Relaxed structures from a DFT study of HCl adsorbed on Si-terminated Mo3Si(110)

They can include metastable forms and reference structures, such as a clean host or a free molecule. Learned potentials proposed many of the starting structures, and made any amorphous part.

A slab (ClHMo48Si24), relaxed in rev-vdW-DF2 with the first 32 atoms held:
74
Lattice="11.9807 0 0 -3.9936 11.2955 0 0 0 22.5" pbc="T T F"
Si 5.99 0 6
Si 9.984 1.412 6
Si 1.997 2.824 6
Si 5.99 4.236 6
Si -1.997 5.648 6
Si 1.997 7.06 6
Si 5.99 8.472 6
Si -1.997 9.884 6
Mo 0.499 0.706 6.865
Mo 3.494 0.706 6.865
Mo -0.499 3.53 6.865
Mo 8.486 3.53 6.865
Mo 4.493 6.354 6.865
Mo 7.488 6.354 6.865
Mo 0.499 9.178 6.865
Mo 3.494 9.178 6.865
Mo 7.987 0.706 7.729
Mo 5.99 2.118 7.729
Mo 3.994 3.53 7.729
Mo 1.997 4.942 7.729
Mo 0 6.354 7.729
Mo -1.997 7.766 7.729
Mo 7.987 9.178 7.729
Mo 5.99 10.589 7.729
Mo 1.498 2.118 8.594
Mo 10.483 2.118 8.594
Mo 6.489 4.942 8.594
Mo 9.485 4.942 8.594
Mo 2.496 7.766 8.594
Mo 5.491 7.766 8.594
Mo -1.498 10.589 8.594
Mo 1.498 10.589 8.594
Si 0.005 0.007 9.445
Si 3.983 1.399 9.436
Si 7.996 2.835 9.437
Si -0.009 4.222 9.436
Si 4.001 5.659 9.438
Si 7.974 7.045 9.438
Si 0.008 8.484 9.437
Si 3.985 9.866 9.438
Mo 9.43 0.616 10.309
Mo 6.549 0.791 10.316
Mo 5.431 3.445 10.316
Mo 2.552 3.608 10.327
Mo 1.437 6.269 10.316
Mo -1.438 6.438 10.316
Mo -2.563 9.097 10.309
Mo 6.551 9.264 10.326
Mo 1.992 0.702 11.163
Mo -0.003 2.113 11.163
Mo 9.983 3.531 11.158
Mo 7.984 4.939 11.16
Mo 5.988 6.354 11.164
Mo 3.994 7.764 11.164
Mo 1.994 9.174 11.16
Mo 0.001 10.59 11.158
Mo 4.447 2.053 12.101
Mo 7.521 2.183 12.106
Mo 0.453 4.877 12.101
Mo 3.544 5.013 12.099
Mo 8.438 7.692 12.092
Mo -0.449 7.819 12.106
Mo 4.439 10.52 12.092
Mo 7.549 10.676 12.155
Si 6.032 0.061 12.685
Si 9.909 1.355 12.663
Si 2.04 2.885 12.703
Si 5.942 4.174 12.689
Si -1.953 5.708 12.685
Si 1.954 6.994 12.689
Si 6.042 8.545 12.694
Si -2.025 9.795 12.663
H 0.764 1.107 14.385
Cl 0.115 0.153 15.019

A slab (ClHMo48Si24), relaxed in rev-vdW-DF2 with the first 32 atoms held:
74
Lattice="11.9807 0 0 -3.9936 11.2955 0 0 0 22.5" pbc="T T F"
Si 5.99 0 6
Si 9.984 1.412 6
Si 1.997 2.824 6
Si 5.99 4.236 6
Si -1.997 5.648 6
Si 1.997 7.06 6
Si 5.99 8.472 6
Si -1.997 9.884 6
Mo 0.499 0.706 6.865
Mo 3.494 0.706 6.865
Mo -0.499 3.53 6.865
Mo 8.486 3.53 6.865
Mo 4.493 6.354 6.865
Mo 7.488 6.354 6.865
Mo 0.499 9.178 6.865
Mo 3.494 9.178 6.865
Mo 7.987 0.706 7.729
Mo 5.99 2.118 7.729
Mo 3.994 3.53 7.729
Mo 1.997 4.942 7.729
Mo 0 6.354 7.729
Mo -1.997 7.766 7.729
Mo 7.987 9.178 7.729
Mo 5.99 10.589 7.729
Mo 1.498 2.118 8.594
Mo 10.483 2.118 8.594
Mo 6.489 4.942 8.594
Mo 9.485 4.942 8.594
Mo 2.496 7.766 8.594
Mo 5.491 7.766 8.594
Mo -1.498 10.589 8.594
Mo 1.498 10.589 8.594
Si 0.007 0.012 9.437
Si 3.986 1.395 9.437
Si 7.991 2.83 9.445
Si -0.01 4.222 9.436
Si 4.003 5.659 9.437
Si 7.978 7.045 9.436
Si 0.009 8.484 9.436
Si 3.98 9.87 9.437
Mo 9.419 0.627 10.312
Mo 6.552 0.794 10.333
Mo 5.439 3.441 10.312
Mo 2.556 3.615 10.317
Mo 1.436 6.268 10.317
Mo -1.439 6.436 10.319
Mo -2.556 9.091 10.317
Mo 6.55 9.262 10.317
Mo 1.993 0.702 11.16
Mo 0.001 2.118 11.158
Mo 9.98 3.528 11.163
Mo 7.986 4.938 11.164
Mo 5.99 6.354 11.158
Mo 3.991 7.76 11.16
Mo 1.994 9.172 11.16
Mo -0.004 10.585 11.161
Mo 4.436 2.049 12.087
Mo 0.451 4.876 12.103
Mo 3.531 5.004 12.108
Mo 8.44 7.699 12.103
Mo -0.454 7.83 12.103
Mo 4.446 10.513 12.087
Mo 7.535 10.645 12.108
Mo 7.549 2.204 12.167
Si 6.031 0.057 12.69
Si 9.954 1.333 12.67
Si 2.038 2.884 12.686
Si 5.926 4.182 12.67
Si -1.955 5.707 12.689
Si 1.949 6.994 12.688
Si 6.034 8.531 12.686
Si -2.043 9.817 12.688
H 6.983 1.39 14.597
Cl 7.667 2.369 15.188

A slab (ClHMo48Si24), relaxed in rev-vdW-DF2 with the first 32 atoms held:
74
Lattice="11.9807 0 0 -3.9936 11.2955 0 0 0 22.5" pbc="T T F"
Si 5.99 0 6
Si 9.984 1.412 6
Si 1.997 2.824 6
Si 5.99 4.236 6
Si -1.997 5.648 6
Si 1.997 7.06 6
Si 5.99 8.472 6
Si -1.997 9.884 6
Mo 0.499 0.706 6.865
Mo 3.494 0.706 6.865
Mo -0.499 3.53 6.865
Mo 8.486 3.53 6.865
Mo 4.493 6.354 6.865
Mo 7.488 6.354 6.865
Mo 0.499 9.178 6.865
Mo 3.494 9.178 6.865
Mo 7.987 0.706 7.729
Mo 5.99 2.118 7.729
Mo 3.994 3.53 7.729
Mo 1.997 4.942 7.729
Mo 0 6.354 7.729
Mo -1.997 7.766 7.729
Mo 7.987 9.178 7.729
Mo 5.99 10.589 7.729
Mo 1.498 2.118 8.594
Mo 10.483 2.118 8.594
Mo 6.489 4.942 8.594
Mo 9.485 4.942 8.594
Mo 2.496 7.766 8.594
Mo 5.491 7.766 8.594
Mo -1.498 10.589 8.594
Mo 1.498 10.589 8.594
Si 0.011 0.01 9.438
Si 3.984 1.399 9.434
Si 7.996 2.837 9.435
Si -0.013 4.223 9.437
Si 4 5.661 9.438
Si 7.98 7.044 9.437
Si 0.004 8.476 9.448
Si 3.984 9.871 9.434
Mo 9.424 0.62 10.316
Mo 6.549 0.789 10.319
Mo 5.43 3.444 10.316
Mo 2.556 3.614 10.316
Mo 1.427 6.277 10.315
Mo -1.435 6.443 10.33
Mo -2.542 9.086 10.317
Mo 6.55 9.263 10.315
Mo 1.998 0.709 11.157
Mo -0.003 2.113 11.159
Mo 9.98 3.526 11.159
Mo 7.985 4.936 11.159
Mo 5.987 6.349 11.159
Mo 3.996 7.768 11.155
Mo 1.994 9.178 11.162
Mo 0.002 10.589 11.161
Mo 4.447 2.05 12.103
Mo 7.535 2.183 12.101
Mo 0.444 4.863 12.088
Mo 3.545 4.994 12.106
Mo 8.428 7.685 12.086
Mo 4.445 10.524 12.102
Mo 7.521 10.653 12.106
Mo -0.433 7.863 12.197
Si 6.033 0.059 12.69
Si 9.936 1.348 12.687
Si 2.039 2.884 12.685
Si 5.946 4.169 12.688
Si -1.951 5.713 12.688
Si 1.975 6.976 12.664
Si 6.032 8.532 12.684
Si -2.068 9.835 12.668
Cl -0.302 8.213 14.942
H 0.621 7.35 15.273

A slab (ClHMo48Si24), relaxed in rev-vdW-DF2 with the first 32 atoms held:
74
Lattice="11.9807 0 0 -3.9936 11.2955 0 0 0 22.5" pbc="T T F"
Si 5.99 0 6
Si 9.984 1.412 6
Si 1.997 2.824 6
Si 5.99 4.236 6
Si -1.997 5.648 6
Si 1.997 7.06 6
Si 5.99 8.472 6
Si -1.997 9.884 6
Mo 0.499 0.706 6.865
Mo 3.494 0.706 6.865
Mo -0.499 3.53 6.865
Mo 8.486 3.53 6.865
Mo 4.493 6.354 6.865
Mo 7.488 6.354 6.865
Mo 0.499 9.178 6.865
Mo 3.494 9.178 6.865
Mo 7.987 0.706 7.729
Mo 5.99 2.118 7.729
Mo 3.994 3.53 7.729
Mo 1.997 4.942 7.729
Mo 0 6.354 7.729
Mo -1.997 7.766 7.729
Mo 7.987 9.178 7.729
Mo 5.99 10.589 7.729
Mo 1.498 2.118 8.594
Mo 10.483 2.118 8.594
Mo 6.489 4.942 8.594
Mo 9.485 4.942 8.594
Mo 2.496 7.766 8.594
Mo 5.491 7.766 8.594
Mo -1.498 10.589 8.594
Mo 1.498 10.589 8.594
Si 0.009 0.018 9.438
Si 3.986 1.399 9.437
Si 8.001 2.838 9.438
Si -0.008 4.225 9.438
Si 4.003 5.662 9.435
Si 7.978 7.048 9.437
Si 0.011 8.485 9.435
Si 3.989 9.877 9.446
Mo 9.423 0.619 10.326
Mo 6.557 0.787 10.309
Mo 5.431 3.446 10.316
Mo 2.556 3.615 10.316
Mo 1.442 6.275 10.326
Mo -1.438 6.439 10.316
Mo -2.555 9.093 10.316
Mo 6.543 9.268 10.309
Mo 1.999 0.71 11.16
Mo 0 2.12 11.163
Mo 9.986 3.53 11.163
Mo 7.99 4.945 11.16
Mo 5.99 6.353 11.158
Mo 3.996 7.771 11.162
Mo 2.001 9.182 11.162
Mo -0.001 10.589 11.158
Mo 4.442 2.065 12.106
Mo 7.536 2.192 12.092
Mo 0.449 4.871 12.098
Mo 3.54 5.007 12.1
Mo 8.453 7.701 12.106
Mo -0.453 7.831 12.101
Mo 7.542 10.659 12.092
Mo 4.431 10.503 12.157
Si 6.018 0.089 12.662
Si 9.932 1.339 12.693
Si 2.039 2.89 12.689
Si 5.947 4.176 12.685
Si -1.949 5.71 12.689
Si 1.954 6.999 12.702
Si 6.065 8.528 12.662
Si -2.039 9.823 12.685
H 3.225 8.796 14.393
Cl 3.894 9.745 15.011
